Relaxed structures: F-43m GaAs(110) on F-43m InP(100)

3 cells of GaAs(110) on 4 of InP(100), with [001] along [001]; the film is strained by +4.2% and −1.8% in the plane and −1.0% along its normal. The learned potential PET-MAD placed the film on the substrate, for up to three pairs of terminations. DFT then relaxed up to 6 Å on each side of the interface, with the rest of the substrate held and the rest of the film rigid, and the same atoms of each slab alone.

The interface (36 As, 36 Ga, 32 In and 32 P atoms), relaxed in r2SCAN+rVV10:
136
Lattice="4.162 4.162 0 -8.3241 8.3241 0 0 0 60.48" pbc="T T F"
In -0.001 0.005 7.537
In -4.163 4.167 7.537
P 0.001 2.387 7.745
P 0.001 5.946 7.742
P -4.161 6.549 7.745
P -4.161 10.108 7.742
In -2.08 6.242 9.297
In 2.078 6.243 9.298
In -6.242 10.404 9.297
In -2.084 10.405 9.298
P -2.088 4.161 10.786
P 2.088 4.16 10.786
P -6.25 8.323 10.786
P -2.074 8.322 10.786
In 0 0 12.249
In -4.162 4.162 12.249
In 0 4.162 12.249
In -4.162 8.324 12.249
P 0 2.081 13.721
P -4.162 6.243 13.721
P 0 6.243 13.721
P -4.162 10.405 13.721
In -2.081 2.081 15.192
In 2.081 2.081 15.192
In -6.243 6.243 15.192
In -2.081 6.243 15.192
P -2.081 4.162 16.664
P 2.081 4.162 16.664
P -6.243 8.324 16.664
P -2.081 8.324 16.664
In 0 0 18.135
In -4.162 4.162 18.135
In 0 4.162 18.135
In -4.162 8.324 18.135
P 0 2.081 19.607
P -4.162 6.243 19.607
P 0 6.243 19.607
P -4.162 10.405 19.607
In -2.081 2.081 21.078
In 2.081 2.081 21.078
In -6.243 6.243 21.078
In -2.081 6.243 21.078
P -2.081 4.162 22.55
P 2.081 4.162 22.55
P -6.243 8.324 22.55
P -2.081 8.324 22.55
In 0 0 24.021
In -4.162 4.162 24.021
In 0 4.162 24.021
In -4.162 8.324 24.021
P -0.084 2.107 25.382
P -0.034 6.253 25.541
P -4.026 10.362 25.462
P -4.167 6.253 25.6
In -6.246 10.3 26.635
In -2.064 2.163 26.956
In -2.079 6.247 27.114
In -6.234 6.297 27.184
P 2.233 4.037 28.011
P -6.616 8.55 28.358
P -2.036 4.123 28.653
P -2.09 8.286 28.681
In 0.286 4.386 29.503
Ga 3.818 4.163 29.733
In -4.457 8.384 29.706
Ga -2.845 3.611 30.894
As -1.101 8.27 30.885
As -3.837 10.609 31.068
As 1.952 5.415 31.186
Ga -5.518 6.541 31.164
As 0.91 1.88 32.753
As -1.737 4.731 32.848
Ga -2.214 7.128 32.938
Ga 0.739 4.277 33.085
Ga -5.028 9.967 33.116
As -4.602 7.518 33.192
Ga 0.009 0.989 34.873
Ga -2.794 3.713 34.9
As -1.074 8.17 34.892
As 1.716 5.446 34.993
As -3.875 11.021 34.994
Ga -5.638 6.413 35.052
As 0.994 1.963 36.932
Ga 0.651 4.395 36.932
As -1.78 4.737 36.932
Ga -2.124 7.169 36.932
As -4.555 7.512 36.932
Ga -4.899 9.944 36.932
Ga -0.043 0.926 38.909
Ga -2.818 3.701 38.909
As 1.688 5.431 38.91
Ga -5.592 6.476 38.909
As -1.087 8.206 38.91
As -3.861 10.98 38.91
As 0.994 1.963 40.887
Ga 0.651 4.395 40.887
As -1.78 4.737 40.887
Ga -2.124 7.169 40.887
As -4.555 7.512 40.887
Ga -4.899 9.944 40.887
Ga -0.043 0.926 42.864
Ga -2.818 3.701 42.864
As 1.688 5.431 42.865
Ga -5.592 6.476 42.864
As -1.087 8.206 42.865
As -3.861 10.98 42.865
As 0.994 1.963 44.842
Ga 0.651 4.395 44.842
As -1.78 4.737 44.842
Ga -2.124 7.169 44.842
As -4.555 7.512 44.842
Ga -4.899 9.944 44.842
Ga -0.043 0.926 46.819
Ga -2.818 3.701 46.819
As 1.688 5.431 46.82
Ga -5.592 6.476 46.819
As -1.087 8.206 46.82
As -3.861 10.98 46.82
As 0.98 1.945 48.808
Ga 0.645 4.384 48.78
As -1.795 4.719 48.808
Ga -2.13 7.159 48.78
As -4.569 7.494 48.808
Ga -4.905 9.934 48.78
As 1.7 5.436 50.762
As -1.075 8.211 50.762
As -3.85 10.985 50.762
Ga -0.029 0.931 50.851
Ga -2.804 3.706 50.851
Ga -5.579 6.481 50.851
Ga 0.364 4.105 52.287
Ga -2.411 6.879 52.287
Ga -5.186 9.654 52.287
As 0.885 1.851 52.958
As -1.889 4.626 52.958
As -4.664 7.4 52.958

The strained slab of F-43m GaAs(110) alone (36 As and 36 Ga atoms), relaxed in r2SCAN+rVV10:
72
Lattice="4.162 4.162 0 -8.3241 8.3241 0 0 0 35.84" pbc="T T F"
As 1.036 3.434 6.838
As -1.739 6.209 6.837
As -4.514 8.983 6.838
Ga 0.515 5.689 7.51
Ga -2.26 8.464 7.51
Ga -5.034 11.238 7.51
Ga 0.121 2.514 8.945
Ga -2.654 5.289 8.944
Ga -5.428 8.064 8.944
As -2.312 2.857 9.036
As -5.087 5.632 9.036
As -7.862 8.406 9.036
As 1.13 3.527 10.988
Ga 0.795 5.967 11.016
As -1.644 6.302 10.988
Ga -1.979 8.742 11.016
As -4.419 9.077 10.988
Ga -4.754 11.517 11.016
Ga 0.108 2.509 12.977
As -2.323 2.852 12.977
Ga -2.667 5.284 12.977
As -5.098 5.627 12.977
Ga -5.442 8.059 12.977
As -7.873 8.401 12.977
As 1.145 3.546 14.955
Ga 0.801 5.978 14.955
As -1.63 6.32 14.955
Ga -1.973 8.752 14.955
As -4.404 9.095 14.955
Ga -4.748 11.527 14.955
Ga 0.108 2.509 16.932
As -2.323 2.852 16.932
Ga -2.667 5.284 16.932
As -5.098 5.627 16.932
Ga -5.442 8.059 16.932
As -7.873 8.401 16.932
As 1.145 3.546 18.91
Ga 0.801 5.978 18.91
As -1.63 6.32 18.91
Ga -1.973 8.752 18.91
As -4.404 9.095 18.91
Ga -4.748 11.527 18.91
Ga 0.108 2.509 20.887
As -2.323 2.852 20.887
Ga -2.667 5.284 20.887
As -5.098 5.627 20.887
Ga -5.442 8.059 20.887
As -7.873 8.401 20.887
As 1.145 3.546 22.865
Ga 0.801 5.978 22.864
As -1.63 6.32 22.865
Ga -1.973 8.752 22.864
As -4.404 9.095 22.865
Ga -4.748 11.527 22.864
Ga 0.101 2.499 24.826
Ga -2.673 5.274 24.826
Ga -5.448 8.048 24.826
As -2.338 2.834 24.853
As -5.112 5.609 24.853
As -7.887 8.383 24.853
As 1.156 3.551 26.807
As -1.618 6.325 26.807
As -4.393 9.1 26.807
Ga 0.815 5.983 26.896
Ga -1.96 8.758 26.896
Ga -4.734 11.532 26.896
Ga -0.179 2.219 28.332
Ga -2.954 4.994 28.332
Ga -5.729 7.769 28.332
As -2.432 2.74 29.003
As -5.207 5.515 29.003
As -7.982 8.29 29.003

The interface (36 As, 36 Ga, 32 In and 32 P atoms), relaxed in r2SCAN+rVV10:
136
Lattice="4.162 4.162 0 -8.3241 8.3241 0 0 0 60.48" pbc="T T F"
P 0.004 6.188 6.803
P -4.158 10.35 6.803
In -1.606 6.25 8.625
In 1.603 6.253 8.635
In -5.768 10.412 8.625
In -2.56 10.415 8.635
P -2.086 4.17 10.036
P 2.081 4.167 10.033
P -6.248 8.332 10.036
P -2.081 8.329 10.033
In -0.003 0.025 11.532
In -0.002 4.137 11.527
In -4.165 4.187 11.532
In -4.164 8.3 11.527
P 0 2.081 12.996
P -4.162 6.243 12.996
P 0 6.243 12.996
P -4.162 10.405 12.996
In -2.081 2.081 14.468
In 2.081 2.081 14.468
In -6.243 6.243 14.468
In -2.081 6.243 14.468
P -2.081 4.162 15.939
P 2.081 4.162 15.939
P -6.243 8.324 15.939
P -2.081 8.324 15.939
In 0 0 17.41
In -4.162 4.162 17.41
In 0 4.162 17.41
In -4.162 8.324 17.41
P 0 2.081 18.882
P -4.162 6.243 18.882
P 0 6.243 18.882
P -4.162 10.405 18.882
In -2.081 2.081 20.354
In 2.081 2.081 20.354
In -6.243 6.243 20.354
In -2.081 6.243 20.354
P -2.081 4.162 21.825
P 2.081 4.162 21.825
P -6.243 8.324 21.825
P -2.081 8.324 21.825
In 0 0 23.297
In -4.162 4.162 23.297
In 0 4.162 23.297
In -4.162 8.324 23.297
P 0 2.081 24.768
P -4.162 6.243 24.768
P 0 6.243 24.768
P -4.162 10.405 24.768
In -2.047 2.054 26.192
In -2.115 6.347 26.192
In 2.087 2.123 26.275
In -2.085 10.344 26.307
P -2.134 4.208 27.497
P -6.262 8.325 27.738
P 2.16 4.227 27.755
P -2.074 8.246 27.886
In -0.096 4.613 28.923
In 0.206 7.734 29.163
In 0.082 0.151 29.343
In -4.274 7.925 29.257
P -0.298 2.563 30.391
P -4.213 5.676 30.541
Ga 1.608 6.158 31.328
As -2.058 6.1 31.493
Ga -4.672 11.462 31.595
As -4.269 9.097 31.672
As 1.194 3.606 31.871
Ga -1.858 8.675 31.906
Ga -5.426 8.012 33.62
As -7.867 8.433 33.612
As -2.338 2.881 33.666
Ga -2.698 5.314 33.727
Ga 0.094 2.555 33.827
As -5.116 5.58 33.886
As -4.45 9.084 35.647
Ga -4.696 11.536 35.636
As 1.188 3.563 35.743
Ga 0.797 5.977 35.66
As -1.627 6.308 35.692
Ga -2.041 8.716 35.77
Ga 0.101 2.505 37.663
As -2.331 2.847 37.663
Ga -2.674 5.279 37.663
As -5.105 5.622 37.663
Ga -5.449 8.054 37.663
As -7.88 8.396 37.663
As 1.138 3.541 39.641
Ga 0.794 5.973 39.64
As -1.637 6.315 39.641
Ga -1.98 8.748 39.64
As -4.412 9.09 39.641
Ga -4.755 11.522 39.64
Ga 0.101 2.505 41.618
As -2.331 2.847 41.618
Ga -2.674 5.279 41.618
As -5.105 5.622 41.618
Ga -5.449 8.054 41.618
As -7.88 8.396 41.618
As 1.138 3.541 43.596
Ga 0.794 5.973 43.595
As -1.637 6.315 43.596
Ga -1.98 8.748 43.595
As -4.412 9.09 43.596
Ga -4.755 11.522 43.595
Ga 0.101 2.505 45.573
As -2.331 2.847 45.573
Ga -2.674 5.279 45.573
As -5.105 5.622 45.573
Ga -5.449 8.054 45.573
As -7.88 8.396 45.573
As 1.138 3.541 47.551
Ga 0.794 5.973 47.55
As -1.637 6.315 47.551
Ga -1.98 8.748 47.55
As -4.412 9.09 47.551
Ga -4.755 11.522 47.55
Ga 0.094 2.494 49.511
As -2.345 2.829 49.539
Ga -2.68 5.269 49.511
As -5.12 5.604 49.539
Ga -5.455 8.043 49.511
As -7.894 8.379 49.539
As 1.149 3.546 51.492
As -1.625 6.321 51.492
As -4.4 9.095 51.492
Ga 0.808 5.978 51.582
Ga -1.967 8.753 51.582
Ga -4.742 11.527 51.582
Ga -0.187 2.215 53.018
Ga -2.961 4.989 53.018
Ga -5.736 7.764 53.018
As -2.439 2.736 53.689
As -5.214 5.51 53.689
As -7.989 8.285 53.689
